Relaxed surfaces of AcTi7Rb31BaO32 (P1)

Miller indices refer to the conventional cell with roughly a = 13.5 Å, b = 13.5 Å, c = 9.9 Å, alpha = 72.3°, beta = 79.4°, gamma = 66.4°. A slab's termination, or an adsorbate's site, needn't be the most stable one. Unless it was free, the lattice is the bulk crystal's, which may come from another functional.

A (010) slab (1 Ac, 1 Ba, 32 O, 31 Rb and 7 Ti atoms), relaxed in r2SCAN with the first 29 atoms held:
72
Lattice="9.8757 0 0 2.3913 13.3307 0 0 0 28.1152" pbc="T T F"
O 6.507 3.366 11.81
O 7.588 10.08 11.9
Ti 1.984 1.43 12.074
O 1.263 6.888 12.058
O 0.352 0.55 12.197
Rb 9.734 4.684 12.367
Ba 11.122 11.822 12.706
O 3.256 0.356 12.832
O 4.632 6.877 12.992
O 2.004 2.968 13.051
O 3.056 10.317 13.18
Rb 9.453 8.455 13.528
Rb 8.381 2.037 13.694
Rb 6.392 5.22 14.056
Rb 7.5 11.963 14.07
Rb 4.625 2.369 14.171
Rb 5.907 8.988 14.191
Rb 2.464 5.671 14.572
Rb 4.009 12.435 14.816
O 10.16 11.361 15.08
O 9.101 4.646 15.196
O 6.519 0.657 15.39
O 7.718 7.252 15.418
Rb 1.187 2.766 15.736
Rb 2.277 9.47 15.716
O 9.357 0.462 16.02
O 10.528 7.174 16.163
O 4.549 4.197 16.323
O 5.914 10.873 16.297
Rb 5.918 9.662 8.075
Rb 4.62 2.317 8.166
Rb 11.286 9.881 8.581
Rb 10.172 3.139 8.972
O 7.303 2.15 9.187
O 8.459 9.02 9.221
O 5.503 4.497 9.318
O 7.165 11.63 9.463
Rb 8.947 0.155 9.638
Rb 10.012 6.895 9.577
O 3.734 9.058 9.655
O 8.425 4.831 9.983
Ti 6.953 3.727 10.074
O 2.407 1.844 10.33
Ti 8.309 10.502 10.279
Rb 6.473 7.082 10.445
O 9.994 11.313 10.487
Rb 5.341 0.61 10.919
Rb 4.979 11.443 11.139
Rb 3.711 4.521 11.354
Ac 3.151 8.268 11.836
Ti 10.161 12.879 16.147
Ti 8.979 6.181 16.201
Rb 7.311 3.101 16.93
Rb 8.55 9.672 16.894
Rb 5.738 7.162 17.397
Rb 4.604 0.57 17.51
O 8.463 5.681 17.913
O 3.734 9.539 17.941
O 9.749 12.379 17.873
Ti 4.024 3.864 18.039
Ti 5.292 10.53 17.98
O 2.478 2.843 18.066
Rb 0.913 0.799 18.477
Rb 2.187 7.481 18.465
O 5.398 2.998 18.843
O 6.619 9.649 18.835
O 3.747 5.435 18.948
O 4.97 12.108 18.874
Rb 2.099 11.202 19.146
Rb 0.833 4.601 19.158
Rb 6.368 5.152 19.996
Rb 7.595 11.761 19.99

A (110) slab (1 Ac, 1 Ba, 32 O, 31 Rb and 7 Ti atoms), relaxed in r2SCAN with the first 30 atoms held:
72
Lattice="9.8757 0 0 -1.6885 14.7618 0 0 0 26.7699" pbc="T T F"
Ti 3.218 8.963 11.203
Ti 4.2 1.556 11.288
O 1.949 10.217 11.622
O 3.048 2.907 11.742
O 2.667 7.313 11.824
O 1.82 14.723 11.885
O 4.76 9.566 11.99
O 5.839 1.907 12.102
O 8.138 6.168 12.193
Rb 0.953 4.877 12.306
Rb 0.139 12.224 12.324
Rb -0.111 8.532 12.431
Rb 0.94 1.22 12.546
O 7.164 13.819 12.82
Rb 6.187 7.727 13.412
Rb 7.314 3.931 13.63
Rb 6.384 11.261 13.601
Ba 7.042 0.316 13.771
Rb 2.777 10.469 14.425
Rb 3.603 3.09 14.553
Rb 2.599 6.715 14.608
O 5.202 5.429 14.686
Rb 1.732 14.047 14.677
O 4.391 12.876 14.773
O 7.829 9.427 14.995
O 0.767 4.157 15.075
O 0.145 11.602 15.081
O 8.539 1.924 15.154
O 0.762 8.693 15.315
O 1.568 1.294 15.363
Rb 5.854 0.036 7.887
Rb 5.703 7.398 8.357
Rb 1.478 6.828 9.143
Rb 1.63 2.971 9.224
Rb 0.35 10.082 9.195
Rb 0.676 14.211 9.224
O 3.473 8.799 9.404
O 5.161 13.021 9.378
O 4.291 1.478 9.478
Rb 6.046 10.437 9.618
O -0.003 0.973 9.676
O 6.639 5.462 9.723
O 8.639 7.755 9.681
Rb 7.517 2.806 9.786
O -0.31 4.921 9.939
O -1.138 12.109 9.936
Ac 7.166 13.761 10.34
Ti 8.223 6.097 10.354
Rb 3.581 12.505 11.456
Rb 4.695 5.163 11.577
Rb 8.849 6.525 15.227
Rb 8.144 13.733 15.449
Ti -0.477 9.988 15.733
Ti 0.281 2.538 15.797
Ti 5.229 5.486 16.51
Ti 4.394 12.836 16.61
O 6.878 6.055 17.045
O 3.977 6.75 17.002
Rb 6.152 8.676 17.054
O 3.175 14.121 17.114
O 4.75 3.837 17.2
O 3.903 11.171 17.214
O 6.039 13.354 17.19
Rb 7.141 1.187 17.462
O 0.211 2.752 17.611
O -0.621 10.181 17.553
Rb 3.166 1.505 17.688
Rb 2.073 4.848 17.676
Rb 2.296 8.863 17.653
Rb 1.257 12.202 17.752
Rb 7.923 4.253 18.486
Rb 7.095 11.483 18.59

A (100) slab (1 Ac, 1 Ba, 32 O, 31 Rb and 7 Ti atoms), relaxed in r2SCAN with the first 28 atoms held:
72
Lattice="9.8757 0 0 -4.0798 12.9365 0 0 0 27.5567" pbc="T T F"
Rb -1.303 10.998 12.039
Rb 3.684 1.591 12.119
Rb 0.802 4.553 12.09
Rb 4.366 5.852 12.159
Rb 1.803 8.088 12.166
Ti 5.333 9.638 12.348
Rb 2.304 12.119 12.256
Rb 0.139 0.778 12.37
Ac 7.235 3.181 12.526
Rb -1.847 7.404 12.484
O 5.941 11.063 13.346
O 5.228 8.179 13.448
O 8.096 4.982 13.733
O 7.164 1.228 13.979
O 1.82 2.505 14.229
O 2.606 5.397 14.241
O -0.113 9.035 14.229
O 0.312 12.014 14.248
Ti 2.511 3.873 15.244
Rb -2.348 12.73 15.18
Rb -0.077 6.325 15.313
Rb 3.235 7.904 15.348
Ti 0.322 10.468 15.276
Rb 4.037 11.863 15.344
Rb 5.864 5.629 15.399
Rb 6.994 8.999 15.519
Ba 5.354 1.115 15.552
Rb -0.748 2.634 15.646
Rb 1.105 10.736 7.755
O 3.513 1.485 8.289
O 1.296 8.147 8.327
O -1.472 11.435 8.286
O 0.841 5.001 8.366
Rb 0.748 2.292 8.663
Rb 3.645 4.179 8.784
Rb -1.482 8.761 8.915
Rb 6.159 1.685 9.209
Ti 1.145 6.564 9.23
Rb 3.944 8.508 9.247
Ti -0.888 12.902 9.206
Rb 8.131 4.807 9.275
Rb 5.916 11.492 9.448
O 0.664 12.461 10.085
O 2.692 6.36 10.191
O -0.231 6.758 10.437
O 1.885 0.325 10.452
O 8.693 2.617 10.794
O 6.509 9.293 10.975
O 5.422 3.551 11.081
O 3.745 9.975 11.534
O 4.144 3.392 15.97
O 1.91 10.224 16.12
O 1.411 4.206 16.708
O -0.89 10.75 16.659
O -0.017 0.251 17.2
O -1.978 6.782 17.226
O 4.981 7.409 17.625
O 6.889 0.854 17.672
Rb 3.781 5.061 18.21
Rb -0.331 8.597 18.223
Rb 1.715 2.016 18.253
Ti 8.543 0.501 18.442
Rb 1.691 11.477 18.448
Ti 6.568 7.003 18.459
Rb -0.778 4.7 18.64
Rb -2.861 11.134 18.669
O 9.05 2.002 19.344
O 6.363 5.384 19.291
O 4.301 11.867 19.347
O 7.057 8.469 19.436
Rb 6.485 2.76 19.802
Rb 4.457 9.182 19.775

A (1-10) slab (2 Ac, 2 Ba, 64 O, 62 Rb and 14 Ti atoms), relaxed in r2SCAN with the first 62 atoms held:
144
Lattice="9.8757 0 0 3.4046 21.7304 0 0 0 31.0847" pbc="T T F"
O 5.704 6.402 12.608
O 7.364 0.565 12.823
Rb 6.736 3.383 12.84
O 4.167 11.477 12.843
Rb 12.137 19.878 12.822
Rb 5.638 9.104 12.963
Rb 6.018 20.418 13.036
Rb 9.287 9.848 13.092
Ti 9.996 4.629 13.217
Ti 6.622 15.579 13.246
O 6.738 17.413 13.228
O 10.09 6.454 13.261
O 4.46 0.754 13.46
O 1.759 3.805 13.541
O 11.233 11.774 13.586
O 8.165 14.773 13.822
Ti 6.092 0.09 14.049
Ti 2.942 11.017 14.126
O 9.516 19.999 14.087
O 2.837 9.191 14.197
Rb 3.472 5.984 14.346
Rb 9.976 16.905 14.315
O 5.354 15.12 14.485
Rb 4.028 17.567 14.496
Rb 9.399 1.317 14.644
O 8.844 4.133 14.553
Rb 6.182 12.31 14.646
Rb 7.408 6.605 14.672
O 7.371 9.449 15.327
O 4.143 20.354 15.34
Rb 3.234 2.213 15.515
Rb 9.789 13.108 15.465
Rb 10.72 7.882 15.601
Rb 7.37 18.948 15.606
O 6.563 0.761 15.694
O 3.55 11.618 15.758
O 12.144 16.776 16.299
Rb 4.603 8.684 16.366
Rb 11.223 19.619 16.373
Rb 6.748 3.505 16.503
Rb 3.544 14.353 16.468
O 5.382 5.886 16.557
Rb 7.089 15.164 16.726
Rb 10.501 4.134 16.835
O 1.122 1.108 16.978
Ti 7.806 10.029 17.004
O 7.796 11.885 17.041
Ti 4.561 20.997 17.02
O 2.526 6.16 17.15
O 8.775 17.283 17.083
O 9.385 9.339 17.604
O 6.145 20.367 17.671
O 4.058 3.577 17.796
Ti 4.094 5.42 17.766
Rb 11.521 11.136 17.855
Rb 4.754 0.467 18.04
O 10.568 13.806 18.046
Ac 10.64 16.239 17.966
O 6.547 9.525 18.236
Rb 5.136 11.943 18.215
O 3.298 20.475 18.242
Rb 8.395 1.145 18.265
Rb 6.566 8.48 8.015
O 8.857 9.76 8.018
Rb 7.298 18.971 7.981
O 5.178 20.503 8.1
Rb 11.106 8.181 8.206
Rb 12.631 19.397 8.424
Rb 9.802 14.228 8.457
O 6.782 6.036 9.003
Rb 7.489 3.655 9.089
Rb 4.537 14.746 9.227
O 3.222 16.98 9.241
Rb 1.421 4.16 9.358
O 2.798 6.34 9.63
O 10.08 16.857 9.563
Ti 8.878 10.326 9.72
Ti 5.447 21.117 9.76
O 2.093 1.222 10.041
O 8.997 12.151 9.973
O 11.899 14.576 10.256
Ti 11.698 16.421 10.275
O 6.998 20.269 10.31
Ac 4.959 5.759 10.417
O 10.332 9.5 10.487
Rb 5.511 0.469 10.6
O 5.096 3.334 10.625
O 7.381 9.733 10.62
Rb 2.063 11.658 10.815
O 4.064 20.53 10.811
Rb 8.459 7.015 10.983
Rb 5.038 17.803 11.02
Rb 9.385 1.323 11.052
Rb 6.378 12.255 11.067
Rb 8.805 18.357 11.538
O 9.348 4.045 11.593
O 6.008 15 11.615
Rb 2.115 7.868 11.808
Ba 3.193 2.454 11.91
Rb 9.697 13.914 11.873
O 11.879 17.065 11.998
Rb 3.353 14.323 12.773
Rb 7.388 6.727 18.279
Rb 4.157 17.638 18.367
O 5.466 14.632 18.948
O 8.7 3.993 19.037
Rb 7.645 18.521 19.071
Ba 8.645 12.949 19.248
Rb 1.901 2.555 19.375
O 4.581 6.052 19.431
Rb 1.464 6.768 19.555
Rb 4.369 8.777 19.981
O 11.625 17.091 19.979
Rb 5.67 3.202 20.068
Rb 8.801 9.191 20.25
Rb 2.682 13.976 20.156
Rb 11.096 19.746 20.237
O 6.521 0.53 20.399
O 3.282 11.219 20.378
Rb 5.394 20.405 20.385
Ti 5.996 15.249 20.594
O 5.896 17.088 20.644
O 3.558 0.857 20.681
O 10.163 11.517 20.715
Ti 8.951 4.611 20.76
O 8.708 6.447 20.794
O 7.721 14.688 21.008
O 8.315 19.966 21.349
Ti 5.053 0.059 21.421
O 0.763 4.289 21.402
O 1.714 8.914 21.389
Ti 1.832 10.75 21.409
O 7.605 4.037 21.837
Rb 6.166 6.197 21.786
O 4.774 14.705 21.817
Rb 3.514 17.013 22.035
Rb 8.277 17.334 22.101
Rb 4.583 12.27 22.734
Rb 7.718 1.626 22.807
Rb 2.977 2.373 22.819
Rb 10.592 6.813 22.792
Rb 9.701 13.143 22.809
O 5.199 0.872 23.025
O 2.022 11.58 22.993
